Relaxed surfaces of Cu3Hf8Te6Y2Ca3Sr (I4/mmm)

Miller indices refer to the conventional cell with roughly a = 4.5 Å, c = 118.7 Å. A slab's termination, or an adsorbate's site, needn't be the most stable one. Unless it was free, the lattice is the bulk crystal's, which may come from another functional.

A (001) slab (6 Ca, 6 Cu, 16 Hf, 2 Sr, 12 Te and 4 Y atoms), relaxed in r2SCAN:
46
Lattice="4.4592 0 0 0 4.4592 0 0 0 71.347" pbc="T T F"
Te 2.23 2.23 7.661
Sr 0 0 7.816
Ca 2.23 2.23 10.965
Te 0 0 11.079
Te 2.23 2.23 14.189
Ca 0 0 14.283
Ca 2.23 2.23 17.341
Te 0 0 17.512
Te 2.23 2.23 20.423
Y 0 0 20.816
Y 2.23 2.23 23.436
Te 0 0 23.951
Hf 2.23 0 26.246
Hf 0 2.23 26.246
Hf 0 0 28.351
Hf 2.23 2.23 28.361
Cu 2.23 0 30.076
Cu 0 2.23 30.076
Hf 0 0 31.829
Hf 2.23 2.23 31.831
Hf 2.23 0 33.934
Hf 0 2.23 33.934
Cu 0 0 35.674
Cu 2.23 2.23 35.674
Hf 2.23 0 37.413
Hf 0 2.23 37.413
Hf 0 0 39.518
Hf 2.23 2.23 39.516
Cu 2.23 0 41.271
Cu 0 2.23 41.271
Hf 0 0 42.996
Hf 2.23 2.23 42.986
Hf 2.23 0 45.101
Hf 0 2.23 45.101
Te 0 0 47.396
Y 2.23 2.23 47.911
Y 0 0 50.531
Te 2.23 2.23 50.924
Te 0 0 53.835
Ca 2.23 2.23 54.006
Ca 0 0 57.065
Te 2.23 2.23 57.158
Te 0 0 60.268
Ca 2.23 2.23 60.382
Sr 0 0 63.531
Te 2.23 2.23 63.686

A (001) slab with Sr2Te2 beyond the crystal's formula (6 Ca, 6 Cu, 16 Hf, 4 Sr, 14 Te and 4 Y atoms), relaxed in r2SCAN:
50
Lattice="4.4592 0 0 0 4.4592 0 0 0 78.1716" pbc="T T F"
Te 0 0 7.65
Sr 2.23 2.23 7.86
Sr 0 0 11.098
Te 2.23 2.23 11.194
Ca 2.23 2.23 14.438
Te 0 0 14.467
Te 2.23 2.23 17.625
Ca 0 0 17.682
Ca 2.23 2.23 20.767
Te 0 0 20.928
Te 2.23 2.23 23.844
Y 0 0 24.23
Y 2.23 2.23 26.855
Te 0 0 27.365
Hf 2.23 0 29.661
Hf 0 2.23 29.661
Hf 0 0 31.766
Hf 2.23 2.23 31.775
Cu 2.23 0 33.49
Cu 0 2.23 33.49
Hf 0 0 35.242
Hf 2.23 2.23 35.245
Hf 2.23 0 37.346
Hf 0 2.23 37.346
Cu 0 0 39.086
Cu 2.23 2.23 39.086
Hf 2.23 0 40.825
Hf 0 2.23 40.825
Hf 0 0 42.929
Hf 2.23 2.23 42.927
Cu 2.23 0 44.681
Cu 0 2.23 44.681
Hf 0 0 46.406
Hf 2.23 2.23 46.396
Hf 2.23 0 48.51
Hf 0 2.23 48.51
Te 0 0 50.806
Y 2.23 2.23 51.317
Y 0 0 53.941
Te 2.23 2.23 54.327
Te 0 0 57.244
Ca 2.23 2.23 57.404
Ca 0 0 60.49
Te 2.23 2.23 60.546
Te 0 0 63.705
Ca 2.23 2.23 63.734
Te 2.23 2.23 66.977
Sr 0 0 67.073
Sr 2.23 2.23 70.311
Te 0 0 70.521

A (001) slab with Cu6Hf16Te4Y4 beyond the crystal's formula (6 Ca, 12 Cu, 32 Hf, 2 Sr, 16 Te and 8 Y atoms), relaxed in r2SCAN:
76
Lattice="4.4592 0 0 0 4.4592 0 0 0 105.2398" pbc="T T F"
Te 0 0 7.506
Y 2.23 2.23 8.24
Y 0 0 10.617
Te 2.23 2.23 11.283
Hf 2.23 0 13.533
Hf 0 2.23 13.533
Hf 0 0 15.649
Hf 2.23 2.23 15.64
Cu 2.23 0 17.364
Cu 0 2.23 17.364
Hf 0 0 19.119
Hf 2.23 2.23 19.117
Hf 2.23 0 21.223
Hf 0 2.23 21.223
Cu 0 0 22.963
Cu 2.23 2.23 22.964
Hf 2.23 0 24.703
Hf 0 2.23 24.703
Hf 0 0 26.806
Hf 2.23 2.23 26.808
Cu 2.23 0 28.561
Cu 0 2.23 28.561
Hf 0 0 30.277
Hf 2.23 2.23 30.286
Hf 2.23 0 32.391
Hf 0 2.23 32.391
Te 2.23 2.23 34.689
Y 0 0 35.201
Y 2.23 2.23 37.825
Te 0 0 38.213
Te 2.23 2.23 41.129
Ca 0 0 41.293
Te 0 0 44.439
Ca 2.23 2.23 44.374
Ca 0 0 47.637
Te 2.23 2.23 47.587
Te 0 0 50.897
Sr 2.23 2.23 50.931
Sr 0 0 54.309
Te 2.23 2.23 54.343
Ca 2.23 2.23 57.603
Te 0 0 57.653
Te 2.23 2.23 60.801
Ca 0 0 60.866
Ca 2.23 2.23 63.947
Te 0 0 64.11
Te 2.23 2.23 67.027
Y 0 0 67.415
Y 2.23 2.23 70.039
Te 0 0 70.551
Hf 2.23 0 72.849
Hf 0 2.23 72.849
Hf 0 0 74.953
Hf 2.23 2.23 74.963
Cu 2.23 0 76.679
Cu 0 2.23 76.679
Hf 0 0 78.432
Hf 2.23 2.23 78.434
Hf 2.23 0 80.537
Hf 0 2.23 80.537
Cu 0 0 82.276
Cu 2.23 2.23 82.277
Hf 2.23 0 84.016
Hf 0 2.23 84.016
Hf 0 0 86.122
Hf 2.23 2.23 86.12
Cu 2.23 0 87.876
Cu 0 2.23 87.876
Hf 0 0 89.6
Hf 2.23 2.23 89.591
Hf 2.23 0 91.707
Hf 0 2.23 91.707
Te 0 0 93.957
Y 2.23 2.23 94.623
Y 0 0 96.999
Te 2.23 2.23 97.734

A (001) slab with Ca6Sr2Te12Y4 beyond the crystal's formula (12 Ca, 6 Cu, 16 Hf, 4 Sr, 24 Te and 8 Y atoms), relaxed in r2SCAN:
70
Lattice="4.4592 0 0 0 4.4592 0 0 0 110.5942" pbc="T T F"
Te 0 0 7.709
Y 2.23 2.23 8.266
Y 0 0 10.85
Te 2.23 2.23 11.221
Te 0 0 14.147
Ca 2.23 2.23 14.31
Ca 0 0 17.396
Te 2.23 2.23 17.451
Te 0 0 20.602
Ca 2.23 2.23 20.655
Sr 0 0 23.95
Te 2.23 2.23 23.911
Sr 2.23 2.23 27.328
Te 0 0 27.359
Ca 0 0 30.622
Te 2.23 2.23 30.67
Te 0 0 33.819
Ca 2.23 2.23 33.885
Ca 0 0 36.967
Te 2.23 2.23 37.129
Te 0 0 40.046
Y 2.23 2.23 40.436
Y 0 0 43.059
Te 2.23 2.23 43.572
Hf 2.23 0 45.869
Hf 0 2.23 45.869
Hf 0 0 47.983
Hf 2.23 2.23 47.974
Cu 2.23 0 49.699
Cu 0 2.23 49.699
Hf 0 0 51.455
Hf 2.23 2.23 51.452
Hf 2.23 0 53.557
Hf 0 2.23 53.557
Cu 0 0 55.297
Cu 2.23 2.23 55.297
Hf 2.23 0 57.037
Hf 0 2.23 57.037
Hf 0 0 59.14
Hf 2.23 2.23 59.142
Cu 2.23 0 60.895
Cu 0 2.23 60.895
Hf 0 0 62.611
Hf 2.23 2.23 62.62
Hf 2.23 0 64.725
Hf 0 2.23 64.725
Te 2.23 2.23 67.022
Y 0 0 67.535
Y 2.23 2.23 70.158
Te 0 0 70.548
Te 2.23 2.23 73.465
Ca 0 0 73.627
Ca 2.23 2.23 76.709
Te 0 0 76.775
Te 2.23 2.23 79.924
Ca 0 0 79.972
Te 0 0 83.236
Sr 2.23 2.23 83.267
Sr 0 0 86.644
Te 2.23 2.23 86.684
Ca 2.23 2.23 89.939
Te 0 0 89.993
Te 2.23 2.23 93.144
Ca 0 0 93.198
Ca 2.23 2.23 96.284
Te 0 0 96.448
Te 2.23 2.23 99.374
Y 0 0 99.744
Y 2.23 2.23 102.328
Te 0 0 102.886

A (001) slab with Ca6Sr2Te8 beyond the crystal's formula (12 Ca, 6 Cu, 16 Hf, 4 Sr, 20 Te and 4 Y atoms), relaxed in r2SCAN:
62
Lattice="4.4592 0 0 0 4.4592 0 0 0 97.7069" pbc="T T F"
Te 0 0 7.702
Ca 2.23 2.23 7.913
Ca 0 0 10.939
Te 2.23 2.23 11.026
Te 0 0 14.167
Ca 2.23 2.23 14.219
Sr 0 0 17.508
Te 2.23 2.23 17.481
Te 0 0 20.926
Sr 2.23 2.23 20.888
Ca 0 0 24.182
Te 2.23 2.23 24.235
Te 0 0 27.382
Ca 2.23 2.23 27.444
Ca 0 0 30.526
Te 2.23 2.23 30.691
Te 0 0 33.606
Y 2.23 2.23 33.993
Y 0 0 36.618
Te 2.23 2.23 37.129
Hf 2.23 0 39.426
Hf 0 2.23 39.426
Hf 0 0 41.541
Hf 2.23 2.23 41.531
Cu 2.23 0 43.256
Cu 0 2.23 43.256
Hf 0 0 45.012
Hf 2.23 2.23 45.009
Hf 2.23 0 47.114
Hf 0 2.23 47.114
Cu 0 0 48.853
Cu 2.23 2.23 48.853
Hf 2.23 0 50.593
Hf 0 2.23 50.593
Hf 0 0 52.695
Hf 2.23 2.23 52.698
Cu 2.23 0 54.45
Cu 0 2.23 54.45
Hf 0 0 56.166
Hf 2.23 2.23 56.176
Hf 2.23 0 58.28
Hf 0 2.23 58.28
Te 2.23 2.23 60.578
Y 0 0 61.089
Y 2.23 2.23 63.714
Te 0 0 64.101
Te 2.23 2.23 67.016
Ca 0 0 67.181
Te 0 0 70.325
Ca 2.23 2.23 70.262
Ca 0 0 73.525
Te 2.23 2.23 73.472
Te 0 0 76.781
Sr 2.23 2.23 76.818
Sr 0 0 80.199
Te 2.23 2.23 80.225
Te 0 0 83.54
Ca 2.23 2.23 83.488
Te 2.23 2.23 86.681
Ca 0 0 86.768
Ca 2.23 2.23 89.793
Te 0 0 90.004

A (001) slab with Ca4Sr2Te6 beyond the crystal's formula (10 Ca, 6 Cu, 16 Hf, 4 Sr, 18 Te and 4 Y atoms), relaxed in r2SCAN:
58
Lattice="4.4592 0 0 0 4.4592 0 0 0 91.2198" pbc="T T F"
Te 2.23 2.23 7.667
Ca 0 0 7.862
Ca 2.23 2.23 10.91
Te 0 0 10.969
Te 2.23 2.23 14.221
Sr 0 0 14.293
Sr 2.23 2.23 17.64
Te 0 0 17.693
Ca 0 0 20.944
Te 2.23 2.23 20.992
Te 0 0 24.142
Ca 2.23 2.23 24.202
Ca 0 0 27.285
Te 2.23 2.23 27.451
Te 0 0 30.365
Y 2.23 2.23 30.752
Y 0 0 33.376
Te 2.23 2.23 33.887
Hf 2.23 0 36.184
Hf 0 2.23 36.184
Hf 0 0 38.298
Hf 2.23 2.23 38.288
Cu 2.23 0 40.013
Cu 0 2.23 40.013
Hf 0 0 41.768
Hf 2.23 2.23 41.766
Hf 2.23 0 43.87
Hf 0 2.23 43.87
Cu 0 0 45.61
Cu 2.23 2.23 45.61
Hf 2.23 0 47.35
Hf 0 2.23 47.35
Hf 0 0 49.452
Hf 2.23 2.23 49.454
Cu 2.23 0 51.206
Cu 0 2.23 51.206
Hf 0 0 52.922
Hf 2.23 2.23 52.932
Hf 2.23 0 55.036
Hf 0 2.23 55.036
Te 2.23 2.23 57.333
Y 0 0 57.844
Y 2.23 2.23 60.468
Te 0 0 60.855
Te 2.23 2.23 63.769
Ca 0 0 63.935
Ca 2.23 2.23 67.018
Te 0 0 67.078
Te 2.23 2.23 70.228
Ca 0 0 70.276
Te 0 0 73.526
Sr 2.23 2.23 73.58
Sr 0 0 76.927
Te 2.23 2.23 76.999
Te 0 0 80.251
Ca 2.23 2.23 80.31
Ca 0 0 83.358
Te 2.23 2.23 83.552
